Relaxed crystal structures

ZrMo2O8 (C2/m), relaxed in rev-vdW-DF2:
{"group": "C2/m", "cell": {"a": 10.092, "b": 5.967, "c": 5.83, "beta": 92.23}, "sites": [["Zr", "2a", 0, 0, 0], ["Mo", "4i", 0.3355, 0, 0.3002], ["O", "4i", 0.1598, 0, 0.2395], ["O", "4i", 0.3602, 0, 0.5926], ["O", "8j", 0.0961, 0.2488, 0.8186]]}

ZrMoO5 (P4/nmm), relaxed in rev-vdW-DF2:
{"group": "P4/nmm", "origin": 2, "cell": {"a": 5.192, "c": 7.515}, "sites": [["Zr", "2a", 0.75, 0.25, 0], ["Mo", "2c", 0.25, 0.25, 0.2615], ["O", "2c", 0.25, 0.25, 0.4872], ["O", "8j", 0.0098, 0.0098, 0.1657]]}

ZrMo8O26 (P-1), relaxed in rev-vdW-DF2:
{"group": "P-1", "cell": {"a": 5.551, "b": 5.355, "c": 19.44, "alpha": 91.68, "beta": 89.22, "gamma": 119.88}, "sites": [["Zr", "1a", 0, 0, 0], ["Mo", "2i", 0.3472, 0.6722, 0.1041], ["Mo", "2i", 0.6746, 0.3568, 0.2186], ["Mo", "2i", 0.0026, -0.0051, 0.3259], ["Mo", "2i", 0.3299, 0.693, 0.4281], ["O", "2i", 0.139, 0.2869, 0.0818], ["O", "2i", 0.6552, 0.7346, 0.0599], ["O", "2i", 0.2077, 0.8023, 0.0412], ["O", "2i", 0.5017, 0.0026, 0.1618], ["O", "2i", -0.0231, 0.5431, 0.1694], ["O", "2i", 0.4744, 0.4997, 0.1872], ["O", "2i", 0.8056, 0.592, 0.2985], ["O", "2i", 0.3168, 0.0839, 0.2831], ["O", "2i", 0.8493, 0.1198, 0.2668], ["O", "2i", 0.1613, 0.3472, 0.382], ["O", "2i", 0.6678, 0.8847, 0.3918], ["O", "2i", 0.1303, 0.8612, 0.4106], ["O", "2i", 0.3433, 0.6631, 0.5155]]}

ZrMo8O26 (P-1), relaxed in r2SCAN:
{"group": "P-1", "cell": {"a": 5.567, "b": 5.393, "c": 19.597, "alpha": 91.96, "beta": 89.56, "gamma": 120.28}, "sites": [["Zr", "1a", 0, 0, 0], ["Mo", "2i", 0.3479, 0.6762, 0.1039], ["Mo", "2i", 0.6765, 0.3569, 0.2181], ["Mo", "2i", 0.0036, -0.0022, 0.3257], ["Mo", "2i", 0.3327, 0.6879, 0.4277], ["O", "2i", 0.14, 0.2955, 0.0793], ["O", "2i", 0.6518, 0.7473, 0.0589], ["O", "2i", 0.2012, 0.8069, 0.045], ["O", "2i", 0.4991, -0.0092, 0.1647], ["O", "2i", -0.0219, 0.5301, 0.1706], ["O", "2i", 0.481, 0.4918, 0.1833], ["O", "2i", 0.8042, 0.5952, 0.2958], ["O", "2i", 0.3113, 0.0917, 0.2822], ["O", "2i", 0.8437, 0.1199, 0.2702], ["O", "2i", 0.1596, 0.3338, 0.3852], ["O", "2i", 0.6684, 0.8696, 0.3923], ["O", "2i", 0.1365, 0.8496, 0.406], ["O", "2i", 0.3464, 0.6731, 0.5142]]}

ZrMo4O14 (P-1), relaxed in rev-vdW-DF2:
{"group": "P-1", "cell": {"a": 5.61, "b": 5.542, "c": 11.047, "alpha": 75.04, "beta": 104.63, "gamma": 119.45}, "sites": [["Zr", "1a", 0, 0, 0], ["Mo", "2i", 0.3984, 0.5876, 0.1947], ["Mo", "2i", 0.796, 0.2167, 0.3756], ["O", "2i", 0.209, 0.2534, 0.1395], ["O", "2i", 0.6888, 0.733, 0.1106], ["O", "2i", 0.2115, 0.7623, 0.0858], ["O", "2i", 0.6014, 0.9164, 0.2946], ["O", "2i", 0.1243, 0.4388, 0.3192], ["O", "2i", 0.6065, 0.4155, 0.3414], ["O", "2i", 0.8457, 0.1195, 0.5366]]}

MoO3 (P-1), relaxed in rev-vdW-DF2:
{"group": "P-1", "cell": {"a": 5.306, "b": 5.478, "c": 26.726, "alpha": 88.85, "beta": 91.78, "gamma": 91.11}, "sites": [["Mo", "2i", 0.7637, 0.8059, 0.0648], ["Mo", "2i", 0.2476, 0.3028, 0.0705], ["Mo", "2i", 0.8034, 0.6155, 0.1996], ["Mo", "2i", 0.2865, 0.1149, 0.2057], ["Mo", "2i", 0.7868, 0.7494, 0.3342], ["Mo", "2i", 0.3079, 0.2525, 0.3411], ["Mo", "2i", 0.1081, 0.8949, 0.4536], ["O", "2i", 0.6637, 0.7402, -0.0004], ["O", "2i", 0.8525, 0.7195, 0.1345], ["O", "2i", 0.198, 0.1982, 0.1356], ["O", "2i", 0.7148, 0.6527, 0.2695], ["O", "2i", 0.3811, 0.1847, 0.2712], ["O", "2i", 0.9294, 0.736, 0.4043], ["O", "2i", 0.2065, 0.1493, 0.4027], ["O", "2i", 0.0504, 0.9611, 0.0538], ["O", "2i", -0.0325, 0.4582, 0.0577], ["O", "2i", 0.5648, 1.0442, 0.0778], ["O", "2i", 0.4632, 0.5432, 0.0812], ["O", "2i", 0.0018, 0.9554, 0.2164], ["O", "2i", 0.0837, 0.4596, 0.2121], ["O", "2i", 0.4892, 0.8781, 0.1935], ["O", "2i", 0.5864, 0.3762, 0.1888], ["O", "2i", -0.0051, 0.992, 0.3212], ["O", "2i", 0.1015, 0.4917, 0.3281], ["O", "2i", 0.5107, 0.9028, 0.3468], ["O", "2i", 0.5942, 0.4107, 0.3557], ["O", "2i", 0.389, 0.7592, 0.4629], ["O", "2i", 0.921, 0.7968, 0.5085]]}

MoO3 (C2), relaxed in rev-vdW-DF2:
{"group": "C2", "cell": {"a": 52.548, "b": 5.298, "c": 5.506, "beta": 91.61}, "sites": [["Mo", "4c", 0.034, 0.7438, 0.6035], ["Mo", "4c", 0.0341, 0.261, 0.1013], ["Mo", "4c", 0.1021, 0.7406, 0.4922], ["Mo", "4c", 0.1027, 0.2575, 0.9952], ["Mo", "4c", 0.17, 0.7299, 0.6998], ["Mo", "4c", 0.1709, 0.25, 0.1969], ["Mo", "4c", 0.2282, 0.0652, 0.862], ["O", "2b", 0, 0.6736, 0.5], ["O", "2a", 0, 0.3315, 0], ["O", "4c", 0.0682, 0.8415, 0.5552], ["O", "4c", 0.0683, 0.1644, 0.0411], ["O", "4c", 0.1363, 0.6678, 0.5784], ["O", "4c", 0.1366, 0.3244, 0.1129], ["O", "4c", 0.2044, 0.8457, 0.7115], ["O", "4c", 0.203, 0.1351, 1.0989], ["O", "4c", 0.0275, 0.9482, 0.8415], ["O", "4c", 0.0281, 0.0543, 0.3394], ["O", "4c", 0.0402, 0.4592, 0.7554], ["O", "4c", 0.0405, 0.5435, 0.256], ["O", "4c", 0.1093, 0.0529, 0.7576], ["O", "4c", 0.1078, 0.948, 0.2542], ["O", "4c", 0.0972, 0.5426, 0.8412], ["O", "4c", 0.0952, 0.459, 0.3389], ["O", "4c", 0.1616, 0.9232, 0.9394], ["O", "4c", 0.1665, 0.0389, 0.4365], ["O", "4c", 0.1748, 0.4375, 0.8435], ["O", "4c", 0.1792, 0.5278, 0.3538], ["O", "4c", 0.2339, 0.2528, 0.6204], ["O", "4c", 0.2528, 0.8409, 0.9205]]}

ZrMo6O20 (P-1), relaxed in rev-vdW-DF2:
{"group": "P-1", "cell": {"a": 5.551, "b": 9.392, "c": 15.374, "alpha": 95.21, "beta": 92.37, "gamma": 89.82}, "sites": [["Zr", "2i", 0.7803, 0.6767, 0.303], ["Mo", "2i", 0.764, 0.2755, 0.024], ["Mo", "2i", 0.7647, 0.9192, 0.1195], ["Mo", "2i", 0.2624, 0.4882, 0.1599], ["Mo", "2i", 0.2818, 0.1339, 0.2541], ["Mo", "2i", 0.828, 0.3192, 0.3911], ["Mo", "2i", 0.3187, 0.8713, 0.417], ["O", "2i", 0.0278, 0.8325, 0.0827], ["O", "2i", 0.0297, 0.3685, 0.0591], ["O", "2i", 0.3197, 0.6015, 0.0717], ["O", "2i", 0.8196, 0.1034, 0.069], ["O", "2i", 0.5552, 0.3552, 0.0953], ["O", "2i", 0.5443, 0.8476, 0.0436], ["O", "2i", 1.0158, 0.0441, 0.2185], ["O", "2i", 1.003, 0.5742, 0.2009], ["O", "2i", 0.7002, 0.8228, 0.213], ["O", "2i", 0.2162, 0.3103, 0.2091], ["O", "2i", 0.4833, 0.5553, 0.2392], ["O", "2i", 0.486, 0.0627, 0.1782], ["O", "2i", 0.0974, 0.2245, 0.3661], ["O", "2i", 0.5823, 0.251, 0.3236], ["O", "2i", 0.874, 0.5022, 0.3688], ["O", "2i", 0.0571, 0.7981, 0.355], ["O", "2i", 0.5823, 0.7566, 0.4034], ["O", "2i", 0.3802, 0.002, 0.3409], ["O", "2i", 0.7701, 0.3142, 0.5019], ["O", "2i", 0.2637, 0.9674, 0.5146]]}

ZrMo6O20 (P-1), relaxed in rev-vdW-DF2:
{"group": "P-1", "cell": {"a": 5.52, "b": 9.436, "c": 15.192, "alpha": 84.28, "beta": 80.27, "gamma": 88.87}, "sites": [["Zr", "2i", 0.6019, 0.5145, 0.3079], ["Mo", "2i", 0.7433, 0.2341, 0.0205], ["Mo", "2i", 0.6862, 0.8526, 0.1429], ["Mo", "2i", 0.1711, 0.4205, 0.1447], ["Mo", "2i", 0.1134, 0.0396, 0.2603], ["Mo", "2i", 0.5519, 0.1271, 0.4108], ["Mo", "2i", 0.0637, 0.6867, 0.4116], ["O", "2i", 0.9798, 0.7937, 0.091], ["O", "2i", 0.9882, 0.2888, 0.0727], ["O", "2i", 0.2333, 0.5501, 0.0529], ["O", "2i", 0.7321, 0.0494, 0.0496], ["O", "2i", 0.4843, 0.2991, 0.0917], ["O", "2i", 0.4927, 0.7855, 0.0736], ["O", "2i", 0.8639, 0.9911, 0.2059], ["O", "2i", 0.8745, 0.4749, 0.197], ["O", "2i", 0.6271, 0.7308, 0.2402], ["O", "2i", 0.1232, 0.2256, 0.2295], ["O", "2i", 0.3459, 0.4838, 0.2216], ["O", "2i", 0.3757, 0.9796, 0.1885], ["O", "2i", 0.8526, 0.0636, 0.3736], ["O", "2i", 0.3235, 0.0586, 0.3562], ["O", "2i", 0.5708, 0.3112, 0.3623], ["O", "2i", 0.8587, 0.5586, 0.3824], ["O", "2i", 0.3533, 0.593, 0.407], ["O", "2i", 0.0904, 0.8308, 0.3267], ["O", "2i", 0.488, 0.1273, 0.5274], ["O", "2i", 0.9643, 0.7349, 0.5172]]}

ZrMo6O20 (P-1), relaxed in r2SCAN:
{"group": "P-1", "cell": {"a": 5.505, "b": 9.486, "c": 15.284, "alpha": 84.36, "beta": 80.28, "gamma": 89.32}, "sites": [["Zr", "2i", 0.6027, 0.5145, 0.3074], ["Mo", "2i", 0.742, 0.2339, 0.0206], ["Mo", "2i", 0.6856, 0.8526, 0.1432], ["Mo", "2i", 0.1726, 0.4204, 0.1444], ["Mo", "2i", 0.1161, 0.0402, 0.2608], ["Mo", "2i", 0.5489, 0.1318, 0.4106], ["Mo", "2i", 0.064, 0.6888, 0.4112], ["O", "2i", 0.9737, 0.7963, 0.0882], ["O", "2i", 0.9816, 0.292, 0.0729], ["O", "2i", 0.2297, 0.5518, 0.0559], ["O", "2i", 0.7285, 0.0529, 0.0522], ["O", "2i", 0.4802, 0.3004, 0.0872], ["O", "2i", 0.4849, 0.7912, 0.0756], ["O", "2i", 0.8747, 0.987, 0.2053], ["O", "2i", 0.8805, 0.4712, 0.1996], ["O", "2i", 0.6307, 0.7284, 0.2373], ["O", "2i", 0.1285, 0.2227, 0.2271], ["O", "2i", 0.3546, 0.4787, 0.2194], ["O", "2i", 0.3829, 0.9793, 0.1939], ["O", "2i", 0.8434, 0.067, 0.3699], ["O", "2i", 0.3138, 0.0639, 0.3597], ["O", "2i", 0.5686, 0.3151, 0.3642], ["O", "2i", 0.8563, 0.564, 0.3811], ["O", "2i", 0.3518, 0.5953, 0.4028], ["O", "2i", 0.0885, 0.8348, 0.3303], ["O", "2i", 0.4925, 0.1282, 0.5257], ["O", "2i", 0.9693, 0.7312, 0.517]]}

ZrMo4O14 (P-1), relaxed in rev-vdW-DF2:
{"group": "P-1", "cell": {"a": 5.663, "b": 9.522, "c": 11.018, "alpha": 97.76, "beta": 75.43, "gamma": 89.55}, "sites": [["Zr", "2i", 0.6363, 0.4503, 0.2281], ["Mo", "2i", 0.7567, 0.7203, -0.0076], ["Mo", "2i", 0.1647, 0.9477, 0.1669], ["Mo", "2i", 0.5688, 0.1024, 0.3699], ["Mo", "2i", 0.0655, 0.6557, 0.3808], ["O", "2i", 0.9541, 0.8715, 0.0829], ["O", "2i", 0.9568, 0.3691, 0.0866], ["O", "2i", 0.6791, 0.6386, 0.1327], ["O", "2i", 0.1836, 0.1235, 0.1236], ["O", "2i", 0.4255, 0.3748, 0.0992], ["O", "2i", 0.4465, 0.8651, 0.0724], ["O", "2i", 0.8648, 0.0168, 0.3169], ["O", "2i", 0.3413, 0.0126, 0.3068], ["O", "2i", 0.6031, 0.266, 0.3002], ["O", "2i", 0.8388, 0.535, 0.3464], ["O", "2i", 0.3384, 0.546, 0.3597], ["O", "2i", 0.1212, 0.7736, 0.2664], ["O", "2i", 0.4824, 0.1456, 0.5332], ["O", "2i", 0.9737, 0.7381, 0.5335]]}

ZrMo6O20 (C2), relaxed in rev-vdW-DF2:
{"group": "C2", "cell": {"a": 30.003, "b": 5.528, "c": 9.419, "beta": 95.55}, "sites": [["Zr", "4c", 0.0961, 0.7541, 0.5149], ["Mo", "4c", 0.2398, 0.7549, 0.234], ["Mo", "4c", 0.1787, 0.747, 0.8527], ["Mo", "4c", 0.1777, 0.2476, 0.4206], ["Mo", "4c", 0.1199, 0.2532, 0.04], ["Mo", "4c", 0.0447, 0.7379, 0.1272], ["Mo", "4c", 0.0444, 0.2648, 0.6882], ["O", "4c", 0.2052, 0.481, 0.7938], ["O", "4c", 0.2122, 0.0218, 0.2852], ["O", "4c", 0.2239, 0.2577, 0.5494], ["O", "4c", 0.2256, 0.7432, 0.049], ["O", "4c", 0.2053, 0.5272, 0.3014], ["O", "4c", 0.2123, 0.9764, 0.7839], ["O", "4c", 0.1482, 0.5237, 0.9922], ["O", "4c", 0.1501, 0.9791, 0.4709], ["O", "4c", 0.1298, 0.7608, 0.7318], ["O", "4c", 0.1348, 0.2496, 0.2266], ["O", "4c", 0.1409, 0.4625, 0.4896], ["O", "4c", 0.155, 0.0208, 0.9807], ["O", "4c", 0.0638, 0.4583, 0.062], ["O", "4c", 0.0713, -0.0045, 0.0591], ["O", "4c", 0.069, 0.7318, 0.3115], ["O", "4c", 0.0572, 0.039, 0.5593], ["O", "4c", 0.0477, 0.5467, 0.5933], ["O", "4c", 0.0874, 0.2535, 0.8304], ["O", "4c", 0.9866, 0.7458, 0.128], ["O", "4c", 0.9918, 0.2247, 0.7391]]}

ZrMo6O20 (C2/m), relaxed in rev-vdW-DF2:
{"group": "C2/m", "cell": {"a": 30.043, "b": 5.57, "c": 9.396, "beta": 95.98}, "sites": [["Zr", "4i", 0.5956, 0, 0.5181], ["Mo", "4i", 0.7396, 0, 0.2359], ["Mo", "4i", 0.6793, 0, 0.8536], ["Mo", "4i", 0.177, 0, 0.4212], ["Mo", "4i", 0.1201, 0, 0.0397], ["Mo", "4i", 0.5453, 0, 0.1267], ["Mo", "4i", 0.0433, 0, 0.6897], ["O", "8j", 0.2088, 0.2532, 0.7878], ["O", "8j", 0.2084, 0.2536, 0.2935], ["O", "8j", 0.1521, 0.2501, 0.9878], ["O", "8j", 0.1453, 0.2414, 0.4834], ["O", "8j", 0.0677, 0.2322, 0.0596], ["O", "8j", 0.0507, 0.2544, 0.5758], ["O", "4i", 0.2241, 0, 0.5487], ["O", "4i", 0.7258, 0, 0.0491], ["O", "4i", 0.6293, 0, 0.735], ["O", "4i", 0.1345, 0, 0.2281], ["O", "4i", 0.5703, 0, 0.3112], ["O", "4i", 0.0875, 0, 0.83], ["O", "4i", 0.4872, 0, 0.1294], ["O", "4i", 0.9908, 0, 0.7443]]}
